Relaxed structures: P-4m2 AlInP2(112) [zincblende (110)] on P-43m Cu3NbSe4(110)

1 cell of AlInP2(112) on 1 of Cu3NbSe4(110), with [1-10] along [001]; the film is strained by −0.6% and −0.9% in the plane and +0.5% along its normal. The learned potential PET-MAD placed the film on the substrate, for up to three pairs of terminations. DFT then relaxed up to 6 Å on each side of the interface, with the rest of the substrate held and the rest of the film rigid, and the same atoms of each slab alone.

The interface (9 Al, 18 Cu, 9 In, 6 Nb, 18 P and 24 Se atoms), relaxed in r2SCAN+rVV10:
84
Lattice="5.6223 0 0 0 7.9511 0 0 0 56" pbc="T T F"
Se 4.296 0.237 6.876
Cu 3.053 2.118 7.37
Se 1.396 5.998 8.847
Nb 2.812 7.944 8.846
Cu 0.006 0.035 8.894
Se 1.383 2.058 8.985
Cu 2.759 5.951 10.843
Cu 2.852 1.959 10.905
Se 4.225 3.978 10.861
Se 4.208 7.911 10.86
Se 1.397 1.975 12.858
Cu 0 3.976 12.858
Nb 2.811 3.976 12.858
Se 1.397 5.976 12.858
Se 4.226 0 14.833
Cu 2.811 1.988 14.845
Cu 2.811 5.963 14.845
Se 4.226 3.976 14.858
Cu 0 0 16.833
Nb 2.811 0 16.833
Se 1.397 2 16.833
Se 1.397 5.951 16.833
Se 4.226 0 18.833
Cu 2.811 1.988 18.821
Se 4.226 3.976 18.808
Cu 2.811 5.963 18.821
Se 1.397 1.975 20.809
Cu 0 3.976 20.809
Nb 2.811 3.976 20.809
Se 1.397 5.976 20.809
Se 4.226 0 22.784
Cu 2.811 1.988 22.796
Se 4.226 3.976 22.809
Cu 2.811 5.963 22.796
Cu 0 0 24.784
Nb 2.811 0 24.784
Se 1.397 2 24.784
Se 1.397 5.951 24.784
Se 4.252 3.973 26.739
Se 4.228 0.006 26.781
Cu 2.81 2.006 26.753
Cu 2.844 5.946 26.761
Se 1.444 2.014 28.733
Cu 0.053 3.99 28.71
Se 1.432 5.971 28.746
Nb 2.861 3.957 28.758
Se 4.273 4.107 30.758
Cu 2.448 5.63 30.881
P 1.325 2.209 32.42
P 1.353 5.998 32.746
Al 5.617 4.061 32.902
In 0.098 0.182 33.057
In 2.554 2.112 34.642
P 4.037 4.158 34.653
Al 2.639 6.058 34.736
P 4.005 0.036 34.863
P 1.224 6.148 36.664
Al 5.435 0.108 36.779
P 1.248 1.991 36.831
In 5.431 4.056 36.768
P 4.032 0.187 38.69
Al 2.612 2.079 38.779
In 2.618 6.054 38.779
P 4.033 3.97 38.867
P 1.221 2.164 40.707
In 5.429 0.08 40.795
Al 5.423 4.056 40.795
P 1.222 5.947 40.883
P 4.032 4.141 42.723
In 2.618 2.057 42.812
Al 2.612 6.032 42.811
P 4.033 7.924 42.899
Al 5.443 0.054 44.799
In 5.448 4.047 44.794
P 1.262 6.118 44.766
P 1.239 1.959 44.937
P 4.024 0.142 46.718
Al 2.631 2.048 46.899
P 4.052 3.939 46.916
In 2.613 6.008 46.949
Al 0.232 3.994 48.408
In 0.19 0.084 48.451
P 1.49 2.14 48.974
P 1.289 5.915 49.145

The strained slab of P-4m2 AlInP2(112) [zincblende (110)] alone (9 Al, 9 In and 18 P atoms), relaxed in r2SCAN+rVV10:
36
Lattice="5.6223 0 0 0 7.9511 0 0 0 30.24" pbc="T T F"
P 1.285 2.205 6.757
P 1.493 5.959 6.924
In 0.192 0.072 7.434
Al 0.223 4.115 7.516
In 2.607 2.09 8.946
P 4.04 4.17 8.998
Al 2.616 6.065 9.008
P 4.028 0.012 9.184
P 1.24 6.148 10.982
Al 5.443 0.102 11.109
P 1.268 1.985 11.139
In 5.452 4.055 11.113
P 4.036 0.181 13.014
Al 2.616 2.073 13.103
In 2.621 6.048 13.103
P 4.037 3.965 13.191
P 1.225 2.158 15.031
In 5.432 0.074 15.119
Al 5.427 4.05 15.119
P 1.226 5.941 15.207
P 4.036 4.135 17.047
In 2.621 2.051 17.135
Al 2.616 6.026 17.135
P 4.037 7.918 17.223
Al 5.447 0.048 19.123
In 5.452 4.041 19.118
P 1.265 6.112 19.09
P 1.242 1.953 19.261
P 4.027 0.136 21.042
Al 2.635 2.042 21.223
P 4.056 3.933 21.24
In 2.616 6.003 21.273
Al 0.235 3.988 22.732
In 0.194 0.078 22.775
P 1.493 2.135 23.297
P 1.293 5.909 23.469
